Relaxed structures: amorphous SiO2/HfO2 with an oxide layer of 75% Nd and 25% V

Each slab has the added oxide between SiO2 below and HfO2 above. Learned potentials melted, quenched and relaxed it. DFT then relaxed only its middle, for up to 12 steps.

A slab (Hf24Nd6O110Si24V2), relaxed in r2SCAN:
166
Lattice="10.5 0 0 0 10.5 0 0 0 29" pbc="T T F"
O 0.84 8.941 5.01
O 9.098 7.178 5.252
O 5.346 7.885 5.329
O 3.725 9.862 5.273
O 8.989 4.465 5.514
O 6.382 10.398 5.463
O 1.665 0.791 5.576
O 8.192 1.866 5.669
O 2.261 3.598 5.741
O 4.191 5.452 5.705
O 6.791 5.821 5.729
Si 2.143 9.735 5.714
Si 9.937 8.491 5.789
Si 5.168 9.394 5.896
O 8.937 9.77 5.878
Si 8.383 5.905 5.999
Si 5.375 6.476 6.127
Si 7.77 0.373 6.177
Si 1.586 2.216 6.339
Si 9.028 3.075 6.366
O 0.037 2.566 6.545
Si 2.922 4.879 6.533
O 1.899 6.135 6.772
O 2.336 8.826 7.075
O 10.449 7.977 7.243
O 5.347 9.317 7.525
O 8.534 5.994 7.624
Si 1.474 7.513 7.551
O 2.355 1.893 7.725
O 5.153 6.781 7.724
O 7.542 0.557 7.773
O 8.458 3.424 7.864
O 3.437 4.273 7.964
Si 5.214 8.133 8.64
Si 8.52 4.809 8.734
Si 2.932 2.97 8.778
O 1.846 7.024 9.04
O 9.784 0.104 9.065
Si 8.25 0.666 9.256
O 9.964 4.767 9.409
O 6.553 7.86 9.475
O 1.777 3.658 9.746
O 4.09 8.362 9.746
O 7.508 5.436 9.791
O 3.636 1.987 9.886
O 8.439 2.022 10.204
O 7.367 10.209 10.218
O 0.29 8.482 10.265
Si 0.082 10.078 10.393
Si 0.559 4.368 10.494
Si 7.255 6.884 10.512
Si 1.321 7.281 10.537
O 1.394 0.493 10.634
Si 2.879 1.111 11.08
O 0.938 5.824 11.186
O 8.298 7.906 11.256
Si 3.843 8.667 11.336
O 3.765 10.285 11.391
O 10.38 3.329 11.569
O 2.377 7.9 11.607
Si 8.018 9.527 11.557
O 9.519 10.193 11.617
Si 8.843 2.664 11.671
O 6.471 6.288 11.786
O 7.809 3.874 11.871
O 2.632 1.998 12.41
O 4.681 7.913 12.447
O 5.224 4.152 12.479
Si 6.65 4.807 12.466
O 7.102 9.764 12.841
O 8.936 1.778 13.021
O 0.699 9.602 13.528
O 5.377 1.265 13.824
Nd 0.764 1.478 13.779
O 7.194 5.371 13.893
Nd 6.458 7.713 14.022
Nd 4.059 3.284 14.108
O 3.576 9.421 14.085
Nd 2.713 7.293 14.152
O 8.666 8.892 14.593
V 4.253 0.285 14.706
O 2.433 5.01 14.744
Nd 7.582 0.88 14.828
V 10.311 9.112 14.87
O 2.929 1.276 15.044
O 0.617 7.616 15.317
O 8.415 3.004 15.492
O 0.705 3.219 15.548
O 4.521 7.167 15.516
O 10.303 0.171 15.702
O 5.686 3.67 15.74
Hf 7.375 4.777 15.807
O 5.369 10.308 15.959
Si 1.943 4.168 16.058
O 7.029 6.773 16.067
O 3.247 3.349 16.551
Hf 9.681 3.007 17.074
O 9.016 4.984 17.127
O 8.558 1.251 17.347
O 1.38 4.977 17.369
Hf 5.385 6.958 17.366
Nd 10.411 6.895 17.538
O 9.063 8.744 17.584
O 1.157 8.979 17.64
O 6.449 5.013 17.693
O 6.456 8.713 17.732
O 0.669 1.731 17.81
O 5.858 1.682 17.846
Hf 4.963 3.562 17.77
Hf 5.125 10.212 18.02
Hf 10.125 10.403 17.985
O 4.051 5.524 18.181
O 4.011 8.371 18.178
O 3.357 0.251 18.81
O 8.768 3.266 18.986
Hf 2.349 8.857 19.15
Hf 7.496 1.636 19.171
Hf 2.061 1.778 19.249
O 3.508 3.193 19.175
Hf 2.412 5.014 19.223
Hf 7.759 5.101 19.245
Hf 7.798 8.527 19.21
O 8.925 6.766 19.332
O 1.493 6.902 19.478
O 8.766 10.433 19.511
O 6.379 6.866 19.602
O 6.304 3.449 19.691
O 1.06 3.535 19.745
O 0.989 10.444 19.721
O 6.231 10.389 19.697
O 2.236 1.668 21.335
O 7.485 1.679 21.326
O 2.238 5.174 21.333
O 7.488 5.165 21.326
O 2.234 8.67 21.334
O 7.482 8.667 21.326
O 4.958 1.672 21.521
O 10.21 1.672 21.521
O 4.961 5.171 21.519
O 10.213 5.173 21.526
O 4.957 8.672 21.522
O 10.208 8.672 21.52
Hf 0.83 3.421 21.817
Hf 6.081 3.421 21.812
Hf 0.83 6.923 21.819
Hf 6.077 6.922 21.808
Hf 0.828 10.421 21.817
Hf 6.074 10.422 21.809
Hf 3.496 1.67 22.917
Hf 8.743 1.671 22.91
Hf 3.498 5.17 22.915
Hf 8.742 5.169 22.912
Hf 3.492 8.67 22.917
Hf 8.741 8.67 22.909
O 2.207 3.423 23.287
O 4.649 3.42 23.339
O 7.454 3.423 23.287
O 9.895 3.419 23.34
O 2.204 6.923 23.29
O 4.647 6.92 23.338
O 7.452 6.918 23.278
O 9.893 6.922 23.342
O 2.201 10.42 23.288
O 4.644 10.421 23.341
O 7.451 10.423 23.274
O 9.891 10.421 23.338

A slab (Hf24Nd6O110Si24V2), relaxed in r2SCAN:
166
Lattice="10.5 0 0 0 10.5 0 0 0 30" pbc="T T F"
O 9.739 0.756 5.478
O 1.187 9.284 5.608
O 9.006 8.667 5.806
O 8.738 3.546 5.905
O 8.251 6.157 5.89
Si 10.173 9.781 6.064
O 3.973 8.956 6.207
O 6.047 0.08 6.323
O 2.245 6.961 6.265
Si 9.345 2.083 6.389
O 5.645 2.652 6.415
O 3.972 4.904 6.414
O 6.487 8.022 6.476
Si 2.411 8.58 6.48
Si 8.047 7.609 6.603
Si 8.325 4.835 6.827
O 3.032 2.526 6.933
Si 5.438 9.182 6.883
Si 4.377 3.445 7.046
Si 6.451 1.424 7.127
O 0.265 2.458 7.055
O 8.058 1.578 7.249
Si 2.793 5.747 7.193
Si 1.647 2.975 7.687
O 1.712 4.614 7.665
O 6.914 4.845 7.673
O 10.213 9.863 7.685
O 9.506 5.06 7.939
O 2.159 9.079 8.016
O 8.411 7.379 8.212
O 3.34 6.514 8.506
O 5.422 9.258 8.526
O 4.755 3.789 8.607
O 0.404 7.352 8.609
Si 0.667 8.96 8.629
O 5.941 1.275 8.66
Si 9.608 6.411 8.838
O 1.731 2.239 9.116
Si 6.05 4.673 9.054
O 5.679 6.159 9.511
Si 5.64 10.465 9.572
Si 4.159 6.481 9.864
O 0.732 9.412 10.127
O 6.994 4.104 10.213
O 9.376 6.289 10.405
O 6.955 10.136 10.444
O 4.402 0.121 10.634
Si 1.435 2.371 10.729
O 4.276 7.786 10.817
O 3.605 5.298 10.868
O 8.126 1.976 11.119
O 2.947 2.479 11.301
O 0.679 3.729 11.273
O 0.652 1.146 11.412
Si 7.927 0.418 11.468
Si 7.077 3.165 11.52
O 5.584 2.495 11.565
Si 0.489 9.992 11.601
O 9.253 10.046 11.587
Si 3.803 10.347 12.109
Si 5.095 7.736 12.25
O 2.263 9.92 12.163
Si 4.181 2.542 12.296
Nd 8.905 7.306 12.296
O 6.62 7.47 12.408
Si 3.447 5.274 12.467
O 0.312 8.673 12.648
Si 0.562 4.433 12.742
O 1.88 5.528 12.846
O 7.143 0.417 12.918
O 7.378 3.854 12.916
O 4.56 9.132 12.908
O 9.785 5.305 13.14
O 4.181 6.599 13.092
O 4.057 1.136 13.158
O 4.025 3.927 13.156
Nd 2.176 8.021 13.685
O 0.906 3.39 13.95
O 8.514 9.074 14.493
V 7.563 10.398 14.529
Nd 8.072 4.366 14.974
O 8.665 6.638 15.287
O 2.945 9.251 15.293
O 8.2 1.225 15.449
O 6.177 9.87 15.387
O 0.807 7.546 15.646
Hf 1.707 3.988 15.686
Nd 4.127 0.616 15.83
O 2.985 5.465 15.801
O 6.09 5.65 15.803
O 3.399 2.908 15.911
O 6.092 2.992 16.132
O 10.362 5.004 16.181
V 9.99 6.844 16.383
Nd 6.845 7.697 16.434
Hf 4.657 4.458 16.536
O 8.709 3.239 17.12
Hf 7.335 1.867 17.195
O 9.2 8.148 17.29
Nd 2.626 8.338 17.316
O 2.538 0.379 17.433
O 4.79 9.115 17.432
O 1.228 3.32 17.567
O 10.392 0.524 17.904
O 5.286 1.172 18
O 7.691 10.397 18.015
O 8.278 5.704 18.07
O 4.205 6.527 18.051
Hf 9.94 4.402 18.223
O 0.493 6.266 18.194
Hf 1.442 1.554 18.476
O 4.476 3.85 18.614
Hf 9.547 9.557 18.79
Hf 5.997 9.763 18.801
O 6.808 7.95 18.913
O 1.056 8.728 19.111
O 7.072 2.543 19.305
O 10.095 2.823 19.536
Hf 4.775 2.038 19.692
Hf 4.244 5.55 19.65
Hf 7.857 6.496 19.808
O 2.907 1.558 19.924
Hf 0.629 7.011 20.058
O 9.312 7.903 20.122
O 9.598 5.367 20.35
O 9.247 0.344 20.413
O 5.793 0.368 20.445
O 6.118 5.529 20.423
O 2.401 5.809 20.4
Hf 8.53 2.241 20.485
O 0.759 3.821 22.043
O 4.284 3.821 22.045
O 7.772 3.819 22.048
O 0.774 9.071 22.041
O 4.293 9.073 22.038
O 7.783 9.07 22.043
O 0.774 1.099 22.234
O 4.279 1.1 22.232
O 7.777 1.1 22.241
O 0.776 6.347 22.241
O 4.282 6.348 22.242
O 7.777 6.349 22.247
Hf 2.526 5.24 22.525
Hf 6.029 5.235 22.534
Hf 9.523 5.234 22.532
Hf 2.528 10.49 22.518
Hf 6.03 10.486 22.522
Hf 9.525 10.485 22.524
Hf 0.771 2.572 23.626
Hf 4.276 2.571 23.627
Hf 7.774 2.572 23.634
Hf 0.78 7.824 23.627
Hf 4.284 7.826 23.626
Hf 7.782 7.826 23.633
O 2.525 1.431 24.044
O 6.021 1.426 24.049
O 2.518 3.871 23.993
O 6.023 3.869 24.011
O 9.517 3.869 24.009
O 2.53 6.684 24.05
O 2.535 9.124 23.99
O 6.034 9.122 24.001
O 9.53 9.121 24.004
O 9.526 1.426 24.051
O 6.029 6.68 24.058
O 9.533 6.678 24.055

A slab (Hf24Nd6O110Si24V2), relaxed in r2SCAN:
166
Lattice="10.5 0 0 0 10.5 0 0 0 29" pbc="T T F"
O 8.508 2.124 5.109
O 8 7.351 5.12
O 0.157 7.94 5.077
O 2.84 7.321 5.16
O 0.565 1.267 5.264
O 5.884 2.443 5.349
O 5.411 6.386 5.325
O 2.162 9.77 5.274
O 3.276 1.653 5.48
O 7.429 4.682 5.478
O 9.048 9.944 5.475
Si 9.534 1 5.742
Si 1.643 8.293 5.657
Si 9.2 8.319 5.726
Si 7.337 3.072 5.783
Si 6.974 6.236 5.796
Si 1.981 0.748 5.889
Si 3.934 6.487 6.019
O 3.195 5.057 6.244
Si 4.66 1.943 6.299
O 4.979 0.571 7.115
O 9.583 1.3 7.346
O 9.196 7.953 7.329
O 1.437 8.235 7.254
O 7.467 2.858 7.391
O 4.41 3.12 7.388
O 7.012 6.582 7.397
O 1.915 0.639 7.535
Si 3.121 4.091 7.532
O 4.149 7.168 7.461
O 1.792 3.168 7.664
O 7.395 0.229 7.961
Si 8.22 1.629 8.149
Si 5.835 0.018 8.368
Si 8.152 7.243 8.358
Si 1.863 1.843 8.626
O 5.584 8.993 8.693
O 3.227 5.021 8.788
Si 4.471 7.856 8.856
Si 1.634 8.21 8.857
O 8.94 5.938 8.988
O 3.148 8.672 9.294
O 3.207 1.972 9.515
O 0.578 9.237 9.546
O 5.595 1.089 9.601
O 1.462 6.796 9.598
O 8.349 1.903 9.707
O 7.728 8.098 9.663
O 0.775 1.809 9.842
O 4.991 6.65 9.841
Si 4.184 5.248 10.027
Si 4.617 2.219 10.226
O 5.014 3.85 10.195
Si 9.294 5.397 10.475
O 0.334 5.031 10.763
O 8.355 4.172 10.913
Si 8.331 2.583 11.168
O 3.089 5.528 11.207
Si 1.425 6.235 11.21
Si 8.189 8.024 11.225
Si 0.348 9.204 11.153
Si 0.675 1.62 11.476
O 8.954 6.627 11.483
O 9.262 9.206 11.479
O 0.957 0.041 11.815
O 4.461 1.99 11.819
O 1.122 7.907 11.779
O 9.671 2.054 11.906
O 7.06 2.243 12.084
O 7.018 8.076 12.335
O 1.674 2.293 12.543
O 1.423 5.811 12.847
Si 5.667 2.285 12.947
Nd 2.911 4.093 13.063
O 5.262 3.788 13.454
O 5.531 1.171 14.052
V 7.186 7.559 14.067
Nd 1.731 7.695 14.223
O 7.863 6.033 14.425
O 3.265 9.356 14.46
Nd 1.984 0.687 14.63
O 0.314 9.542 14.551
O 5.659 7.468 14.709
O 7.969 8.791 14.908
O 3.265 5.733 14.952
O 1.298 3.864 15.177
Nd 5.855 4.856 15.511
Nd 5.271 9.964 15.51
Nd 9.544 4.806 15.642
O 7.624 3.545 15.829
O 0.601 6.624 15.899
Hf 9.418 10.062 15.886
O 7.838 0.754 15.998
O 3.832 3.503 15.967
V 2.574 4.612 16.049
O 3.559 0.847 16.347
O 0.309 1.041 16.292
Hf 7.535 2.198 17.391
O 9.695 8.834 17.471
O 5.733 3.293 17.636
O 9.417 3.362 17.638
O 2.461 5.589 17.558
O 5.429 5.865 17.55
O 9.211 5.948 17.599
O 5.2 8.652 17.573
O 2.132 2.95 17.844
Hf 0.371 7.085 17.828
O 2.24 8.227 17.792
Hf 4.121 1.986 17.869
O 5.968 0.809 17.972
Hf 0.314 1.959 18.114
Hf 3.986 7.069 18.159
O 8.916 0.936 18.439
O 3.724 0.388 19.139
O 0.742 0.349 19.218
Hf 5.601 9.736 19.17
Hf 5.801 4.633 19.269
Hf 9.085 4.698 19.281
O 0.56 5.666 19.326
Hf 2.236 9.557 19.337
Hf 9.318 9.709 19.304
Hf 2.228 4.416 19.356
O 7.507 3.176 19.58
O 3.931 5.708 19.65
O 7.416 5.718 19.587
O 7.462 8.989 19.619
O 3.99 3.144 19.705
O 0.412 8.358 19.745
O 0.467 3.16 19.815
O 4.009 8.382 19.8
O 2.224 4.327 21.413
O 5.722 4.334 21.411
O 9.223 4.328 21.409
O 2.225 9.575 21.412
O 5.723 9.583 21.409
O 9.22 9.579 21.41
O 2.222 1.798 21.605
O 5.722 1.806 21.603
O 9.223 1.801 21.605
O 2.222 7.048 21.607
O 5.722 7.056 21.61
O 9.223 7.051 21.6
Hf 0.474 2.915 21.895
Hf 3.972 2.919 21.894
Hf 7.473 2.919 21.892
Hf 0.473 8.165 21.892
Hf 3.971 8.167 21.896
Hf 7.473 8.169 21.893
Hf 2.222 0.329 22.997
Hf 5.722 0.333 22.993
Hf 9.221 0.33 22.995
Hf 2.222 5.579 22.998
Hf 5.722 5.582 22.998
Hf 9.222 5.581 22.992
O 0.472 1.476 23.424
O 3.971 1.478 23.421
O 7.471 1.48 23.418
O 0.472 4.285 23.366
O 3.973 4.286 23.369
O 7.473 4.287 23.366
O 0.469 6.727 23.421
O 3.97 6.728 23.425
O 7.475 6.729 23.42
O 0.471 9.535 23.363
O 3.973 9.537 23.37
O 7.473 9.537 23.368

A slab (Hf24Nd6O110Si24V2), relaxed in r2SCAN:
166
Lattice="10.5 0 0 0 10.5 0 0 0 30" pbc="T T F"
O 2.934 7.616 5.33
O 2.021 5.082 5.483
O 2.283 10.496 5.698
O 10.009 3.853 5.848
O 4.697 5.555 5.888
Si 3.159 6.142 6.013
O 1.854 2.555 6.103
O 7.084 4.106 6.104
Si 2.674 8.983 6.211
Si 1.091 3.98 6.281
O 6.705 0.15 6.462
Si 2.622 1.268 6.681
O 4.266 1.364 6.669
Si 8.585 3.684 6.695
O 9.384 10.019 6.658
Si 6.032 5.204 6.778
O 4.204 9.258 6.789
O 8.49 2.088 7.038
O 6.965 6.523 7.031
O 1.292 8.655 7.043
Si 5.177 0.056 7.068
Si 8.154 0.487 7.189
O 9.471 7.399 7.261
Si 10.236 8.835 7.454
O 2.877 6.383 7.601
O 1.141 4.42 7.848
O 8.774 4.814 7.875
Si 8.352 6.4 7.894
O 2.164 1.002 8.241
O 5.543 4.683 8.251
O 5.476 10.496 8.631
Si 2.068 5.465 8.664
O 8.065 0.122 8.767
O 10.206 9.215 9.035
O 4.161 2.511 9.316
O 8.015 6.864 9.41
Si 4.65 4.067 9.45
Si 2.95 1.464 9.609
O 3.232 4.831 9.604
O 1.11 6.322 9.673
Si 4.975 9.86 10.044
O 4.709 8.244 10.235
O 3.548 0.137 10.348
O 1.839 2.097 10.618
Si 10.27 9.255 10.596
O 5.682 4.245 10.677
Nd 7.974 0.868 10.868
Si 8.169 7.392 10.925
O 10.41 0.342 10.979
O 8.71 8.937 11.015
Si 0.544 6.258 11.217
O 6.082 10.153 11.155
O 0.861 8.383 11.348
O 0.259 4.612 11.361
O 8.204 3.647 11.542
O 9.452 6.621 11.558
Si 0.893 1.401 11.726
O 6.752 7.272 11.709
Si 5.142 7.636 11.716
Si 6.555 3.585 11.848
O 6.222 2.031 11.984
O 4.292 6.292 12.067
Si 9.667 3.906 12.297
O 1.712 6.413 12.394
O 10.314 2.379 12.466
O 1.754 0.687 12.871
O 4.641 8.687 12.862
Si 3.081 5.696 12.978
O 8.139 0.127 13.128
O 3.047 4.122 13.083
Nd 2.248 8.845 13.247
O 6.254 4.305 13.256
Nd 5.918 0.156 13.522
O 9.52 4.539 13.773
Nd 2.866 2.313 14.365
O 0.089 8.725 14.438
O 3.07 6.447 14.475
O 5.123 2.271 14.635
O 7.762 2.495 14.618
Si 6.33 3.319 14.56
O 3.499 10.37 14.797
Nd 9.301 0.442 14.945
O 8.373 7.211 15.501
Hf 8.833 3.975 15.552
O 6.704 4.385 15.719
V 9.982 7.711 15.698
O 7.11 10.4 15.718
O 1.258 0.662 15.817
O 1.964 3.843 15.964
O 0.528 6.368 15.99
O 9.929 2.474 16.169
Hf 2.462 5.718 16.239
Si 2.727 10.469 16.233
O 4.313 5.272 16.925
Nd 6.617 6.365 16.897
O 3.205 1.348 17.042
O 2.857 9.082 17.035
O 9.993 8.766 17.056
O 5.638 8.646 17.212
Hf 1.158 2.3 17.29
O 8.545 4.935 17.303
V 6.611 10.101 17.323
O 5.718 0.915 17.933
O 8.037 9.921 18.207
O 2.593 6.611 18.41
O 0.863 0.93 18.648
O 2.724 3.283 18.639
O 0.147 3.632 18.642
Hf 4.008 8.555 18.706
Hf 4.074 5.02 18.915
O 7.933 6.972 18.904
Hf 4.117 1.649 19.01
O 5.293 6.654 18.966
O 10.415 6.7 19.018
Hf 9.347 8.493 19.042
Hf 9.29 5.056 19.125
O 3.286 10.309 19.354
O 5.333 3.561 19.48
O 5.744 9.164 19.844
O 0.669 8.761 20.014
Hf 1.32 3.338 20.342
Hf 1.564 6.813 20.27
Hf 1.311 0.128 20.413
Hf 6.58 7.344 20.421
O 2.837 5.063 20.544
O 8.066 4.444 20.608
O 3.376 7.99 20.612
O 2.708 1.787 20.65
O 8.229 8.982 20.727
O 5.229 1.377 20.785
O 0.209 5.041 20.869
O 0.12 1.725 20.992
Hf 6.34 3.52 21.299
O 5.54 5.622 21.495
Hf 6.472 10.37 21.487
O 7.494 1.867 21.674
O 7.973 6.788 21.93
O 5.955 8.312 22.175
O 2.427 10.12 22.173
O 2.063 3.476 22.299
O 2.281 6.736 22.313
O 10.438 10.095 22.297
Hf 3.639 1.484 22.435
Hf 9.245 1.341 22.588
O 4.687 3.302 22.588
Hf 3.581 5.096 22.613
Hf 9.278 5.164 22.553
O 10.324 6.954 22.551
Hf 3.87 8.52 22.622
O 9.933 3.26 22.792
O 4.866 10.444 22.86
Hf 8.94 8.463 22.958
O 7.938 10.257 22.956
O 7.369 4.676 23.333
Hf 6.495 6.54 23.412
O 4.5 6.687 23.673
Hf 1.246 10.193 23.886
Hf 1.07 3.308 23.993
Hf 1.184 6.846 24.012
O 2.458 1.525 24.098
O 10.454 1.343 24.28
O 2.45 4.951 24.321
O 10.474 5.134 24.333
O 2.539 8.572 24.252
O 7.771 7.667 24.363
O 0.012 8.604 24.437

A slab (Hf24Nd6O110Si24V2), relaxed in r2SCAN:
166
Lattice="10.5 0 0 0 10.5 0 0 0 30" pbc="T T F"
O 0.076 7.246 5.374
O 2.615 6.814 5.55
O 7.717 6.801 5.903
O 5.443 2.107 6.041
O 3.907 4.44 5.955
O 1.752 9.341 6.016
O 6.523 4.466 6.092
Si 1.427 7.761 6.126
O 3.986 0.092 6.2
O 5.176 6.732 6.192
Si 9.23 7.217 6.303
Si 3.738 6.014 6.383
O 6.92 10.473 6.386
Si 5.208 3.607 6.518
O 9.103 8.836 6.489
Si 5.449 0.635 6.72
Si 6.545 5.991 6.659
Si 2.524 10.424 6.948
O 1.488 1.186 7.174
Si 8.323 10.082 7.157
O 9.539 5.99 7.347
O 9.348 0.839 7.359
O 10.342 3.313 7.388
O 1.266 7.563 7.742
Si 0.108 1.765 7.868
O 3.376 6.123 7.968
O 5.057 3.62 8.134
Si 10.142 4.735 8.168
O 5.37 0.556 8.339
O 6.45 5.825 8.31
O 2.964 9.984 8.467
O 7.96 9.428 8.583
Si 2.001 6.512 8.739
O 1.083 5.178 8.779
Si 5.653 4.68 9.197
Si 4.172 0.146 9.345
O 0.201 1.748 9.479
O 9.195 4.623 9.485
O 6.645 3.826 10.148
O 3.65 1.417 10.172
O 4.346 4.848 10.181
O 2.244 7.121 10.22
Si 8.102 9.261 10.182
O 4.764 9.523 10.287
O 7.046 8.072 10.528
O 7.554 0.109 10.884
O 9.464 8.76 10.902
Si 0.227 2.136 11.057
Si 9.558 4.811 11.065
O 4.749 7.122 11.081
Si 5.621 8.45 11.099
O 0.262 3.735 11.313
O 10.021 6.277 11.53
Si 3.187 7.12 11.536
O 1.507 1.429 11.737
Si 3.098 1.639 11.674
O 9.471 1.546 11.83
Si 6.876 3.722 11.75
Si 4.141 4.547 11.763
O 8.262 4.488 11.966
O 3.435 3.143 12.113
Si 8.015 0.955 12.208
Si 9.631 7.737 12.21
O 6.958 2.201 12.29
O 3.133 5.701 12.345
O 5.61 4.469 12.479
O 3.032 8.442 12.474
O 3.757 0.535 12.629
O 5.588 9.064 12.62
O 0.404 8.114 13.128
Si 4.064 9.534 13.108
O 8.445 7.681 13.3
O 8.176 0.089 13.531
O 9.551 4.069 14.211
O 4.224 9.55 14.679
Nd 10.368 9.832 14.687
Nd 6.957 8.942 14.802
Nd 0.006 6.254 14.852
O 2.925 1.996 15.377
O 10.425 1.73 15.555
V 9.4 3.222 15.602
O 2.015 5.738 15.556
O 4.65 6.646 15.858
O 7.836 2.779 15.983
Nd 3.704 4.238 15.957
O 7.255 6.97 16.047
O 0.46 8.097 16.024
O 8.686 9.649 16.083
Hf 4.177 0.47 16.224
O 5.244 2.168 16.311
O 2.239 10.262 16.52
O 5.698 9.71 16.729
Hf 1.503 1.632 16.753
O 9.878 4.399 16.772
V 5.944 6.445 16.931
Nd 2.504 7.617 16.927
O 5.9 4.679 17.095
O 2.224 3.352 17.484
Hf 6.528 2.815 17.613
O 3.539 5.705 18.299
O 5.441 7.525 18.26
Nd 9.194 9.936 18.288
O 4.168 0.652 18.361
O 7.261 0.879 18.441
O 0.515 0.974 18.423
O 7.92 6.135 18.515
O 0.669 5.967 18.603
Hf 9.401 4.847 18.797
Hf 5.731 9.679 18.768
O 8.156 3.277 18.992
Hf 2.133 4.543 19.113
O 2.29 8.024 19.247
O 5.654 2.797 19.492
O 7.415 8.949 19.465
O 0.289 3.59 19.677
O 9.742 8.312 19.812
Hf 4.18 7.016 20.012
O 4.584 8.887 20.148
Hf 4.104 1.548 20.189
O 2.695 2.954 20.182
Hf 7.754 7.143 20.192
Hf 0.785 7.244 20.206
Hf 0.79 1.745 20.256
Hf 7.5 1.831 20.251
O 9.356 0.922 20.606
O 5.919 0.579 20.721
O 2.443 5.841 20.745
O 9.398 5.841 20.685
O 5.957 6.178 20.681
O 2.365 0.531 20.751
O 0.666 1.836 22.372
O 4.157 1.836 22.371
O 7.663 1.832 22.369
O 0.669 7.084 22.353
O 4.152 7.084 22.354
O 7.663 7.078 22.351
O 7.664 9.804 22.548
O 7.664 4.549 22.555
O 0.664 4.554 22.564
O 4.164 4.555 22.565
O 0.667 9.808 22.555
O 4.163 9.809 22.555
Hf 5.915 0.422 22.847
Hf 9.416 0.421 22.848
Hf 2.414 5.671 22.843
Hf 5.915 5.666 22.838
Hf 9.414 5.665 22.838
Hf 2.414 0.427 22.852
Hf 0.666 8.332 23.939
Hf 4.162 8.333 23.94
Hf 7.665 8.33 23.934
Hf 0.664 3.084 23.959
Hf 4.164 3.085 23.958
Hf 7.664 3.082 23.955
O 2.413 1.789 24.334
O 5.915 1.786 24.325
O 9.414 1.784 24.327
O 2.413 7.039 24.318
O 5.912 7.037 24.305
O 9.415 7.034 24.306
O 2.414 4.234 24.378
O 5.917 4.231 24.377
O 9.411 4.23 24.376
O 2.414 9.482 24.371
O 5.916 9.477 24.366
O 9.413 9.475 24.364
